Relaxed surfaces of BeCuTe2 (R3m)

Miller indices refer to the conventional cell with roughly a = 4.0 Å, c = 20.0 Å. A slab's termination, or an adsorbate's site, needn't be the most stable one. Unless it was free, the lattice is the bulk crystal's, which may come from another functional.

A (10-11) slab with H added as an adsorbate (6 Be, 6 Cu, 1 H and 12 Te atoms), relaxed in RPBE with the first 16 atoms held:
25
Lattice="7.3087 0 0 2.2736 7.8294 0 0 0 23.3678" pbc="T T F"
Te 3.691 3.785 5.543
Te 4.487 6.575 5.535
Be 1.708 3.864 6.86
Be 2.793 7.56 6.883
Te 7.449 2.081 7.499
Te 8.37 6.054 7.653
Cu 4.564 2.908 7.834
Cu 5.675 6.852 7.835
Te 3.502 1.105 9.36
Te 4.639 5.02 9.36
Be 1.159 1.786 9.775
Be 2.295 5.701 9.775
Te 1.169 3.905 11.068
Te 2.306 7.82 11.068
Cu 4.858 0.712 11.507
Cu 5.995 4.626 11.507
Te 5.655 6.874 12.816
Te 4.682 2.855 12.863
Be 2.382 3.665 13.306
Be 3.296 7.441 13.297
Cu 7.156 3.583 13.498
Cu 7.476 6.104 14.253
Te 1.422 1.713 14.679
H 7.078 2.424 14.776
Te 2.508 5.617 14.798

A (10-11) slab with H added as an adsorbate (6 Be, 6 Cu, 1 H and 12 Te atoms), relaxed in RPBE with the first 16 atoms held:
25
Lattice="7.3087 0 0 2.2736 7.8294 0 0 0 23.3678" pbc="T T F"
Te 3.691 3.785 5.543
Te 4.487 6.575 5.535
Be 1.708 3.864 6.86
Be 2.793 7.56 6.883
Te 7.449 2.081 7.499
Te 8.37 6.054 7.653
Cu 4.564 2.908 7.834
Cu 5.675 6.852 7.835
Te 3.502 1.105 9.36
Te 4.639 5.02 9.36
Be 1.159 1.786 9.775
Be 2.295 5.701 9.775
Te 1.169 3.905 11.068
Te 2.306 7.82 11.068
Cu 4.858 0.712 11.507
Cu 5.995 4.626 11.507
Te 5.615 6.891 12.796
Te 4.753 2.842 12.945
Be 2.5 3.805 13.167
Be 3.266 7.415 13.332
Cu 7.354 3.591 13.474
Cu 7.434 6.116 14.225
Te 2.45 5.564 14.803
Te 0.888 1.589 14.857
H 2.543 1.872 14.982

A (10-11) slab with H added as an adsorbate (6 Be, 6 Cu, 1 H and 12 Te atoms), relaxed in RPBE with the first 16 atoms held:
25
Lattice="7.3087 0 0 2.2736 7.8294 0 0 0 23.3678" pbc="T T F"
Te 3.691 3.785 5.543
Te 4.487 6.575 5.535
Be 1.708 3.864 6.86
Be 2.793 7.56 6.883
Te 7.449 2.081 7.499
Te 8.37 6.054 7.653
Cu 4.564 2.908 7.834
Cu 5.675 6.852 7.835
Te 3.502 1.105 9.36
Te 4.639 5.02 9.36
Be 1.159 1.786 9.775
Be 2.295 5.701 9.775
Te 1.169 3.905 11.068
Te 2.306 7.82 11.068
Cu 4.858 0.712 11.507
Cu 5.995 4.626 11.507
Te 5.596 6.877 12.73
Te 4.406 2.783 13.046
Cu 6.99 2.94 13.101
Be 3.25 7.479 13.371
Be 2.009 3.648 13.457
Cu 7.478 5.462 13.566
H 4.615 2.298 14.647
Te 1.119 1.71 14.75
Te 2.312 5.698 14.805

A (10-11) slab with CO added as an adsorbate (6 Be, 1 C, 6 Cu, 1 O and 12 Te atoms), relaxed in RPBE with the first 16 atoms held:
26
Lattice="7.3087 0 0 2.2736 7.8294 0 0 0 23.3678" pbc="T T F"
Te 1.313 1.702 6.122
Te 2.418 5.698 6.104
Cu 6.908 2.985 7.409
Be 2.15 3.636 7.446
Cu 7.624 5.506 7.425
Be 3.3 7.511 7.53
Te 4.49 2.901 8.102
Te 5.653 6.884 8.143
Cu 4.858 0.712 9.36
Cu 5.995 4.626 9.36
Te 1.169 3.905 9.8
Te 2.306 7.82 9.8
Be 1.159 1.786 11.093
Be 2.295 5.701 11.093
Te 3.502 1.105 11.507
Te 4.639 5.02 11.507
Cu 4.562 2.935 13.022
Cu 5.865 6.782 12.967
Te 7.198 2.159 13.204
Te 8.545 5.976 13.341
Be 1.589 3.651 14.014
Be 0.273 0.033 14.381
Te 4.871 7.679 15.198
Te 3.325 2.67 15.303
C 6.839 0.223 15.949
O 6.432 0.339 17.015

A (10-11) slab with CO added as an adsorbate (6 Be, 1 C, 6 Cu, 1 O and 12 Te atoms), relaxed in RPBE with the first 16 atoms held:
26
Lattice="7.3087 0 0 2.2736 7.8294 0 0 0 23.3678" pbc="T T F"
Te 3.691 3.785 5.543
Te 4.487 6.575 5.535
Be 1.708 3.864 6.86
Be 2.793 7.56 6.883
Te 7.449 2.081 7.499
Te 8.37 6.054 7.653
Cu 4.564 2.908 7.834
Cu 5.675 6.852 7.835
Te 3.502 1.105 9.36
Te 4.639 5.02 9.36
Be 1.159 1.786 9.775
Be 2.295 5.701 9.775
Te 1.169 3.905 11.068
Te 2.306 7.82 11.068
Cu 4.858 0.712 11.507
Cu 5.995 4.626 11.507
Te 4.617 2.871 12.799
Te 5.779 6.835 12.911
Be 3.374 7.529 13.287
Cu 7.091 3.358 13.395
Be 2.281 3.623 13.392
Te 2.366 5.709 14.643
Te 1.265 1.756 14.683
Cu 7.144 5.967 14.928
C 6.295 5.628 16.546
O 5.831 5.43 17.577

A (10-11) slab with CO added as an adsorbate (6 Be, 1 C, 6 Cu, 1 O and 12 Te atoms), relaxed in RPBE with the first 16 atoms held:
26
Lattice="7.3087 0 0 2.2736 7.8294 0 0 0 23.3678" pbc="T T F"
Te 3.691 3.785 5.543
Te 4.487 6.575 5.535
Be 1.708 3.864 6.86
Be 2.793 7.56 6.883
Te 7.449 2.081 7.499
Te 8.37 6.054 7.653
Cu 4.564 2.908 7.834
Cu 5.675 6.852 7.835
Te 3.502 1.105 9.36
Te 4.639 5.02 9.36
Be 1.159 1.786 9.775
Be 2.295 5.701 9.775
Te 1.169 3.905 11.068
Te 2.306 7.82 11.068
Cu 4.858 0.712 11.507
Cu 5.995 4.626 11.507
Te 4.592 2.891 12.84
Te 5.725 6.847 12.818
Be 2.215 3.596 13.313
Be 3.339 7.52 13.296
Cu 6.563 3.067 14.437
Cu 7.304 5.583 14.374
Te 1.377 1.71 14.688
Te 2.515 5.647 14.67
C 6.437 4.505 15.782
O 6.081 4.635 16.881

A (10-11) slab (6 Be, 6 Cu and 12 Te atoms), relaxed in RPBE with the first 16 atoms held:
24
Lattice="7.3087 0 0 2.2736 7.8294 0 0 0 23.3678" pbc="T T F"
Te 3.691 3.785 5.543
Te 4.487 6.575 5.535
Be 1.708 3.864 6.86
Be 2.793 7.56 6.883
Te 7.449 2.081 7.499
Te 8.37 6.054 7.653
Cu 4.564 2.908 7.834
Cu 5.675 6.852 7.835
Te 3.502 1.105 9.36
Te 4.639 5.02 9.36
Be 1.159 1.786 9.775
Be 2.295 5.701 9.775
Te 1.169 3.905 11.068
Te 2.306 7.82 11.068
Cu 4.858 0.712 11.507
Cu 5.995 4.626 11.507
Te 5.655 6.886 12.733
Te 4.476 2.909 12.754
Be 3.297 7.51 13.345
Cu 6.895 2.984 13.448
Be 2.141 3.639 13.434
Cu 7.624 5.503 13.442
Te 1.294 1.709 14.751
Te 2.413 5.703 14.77
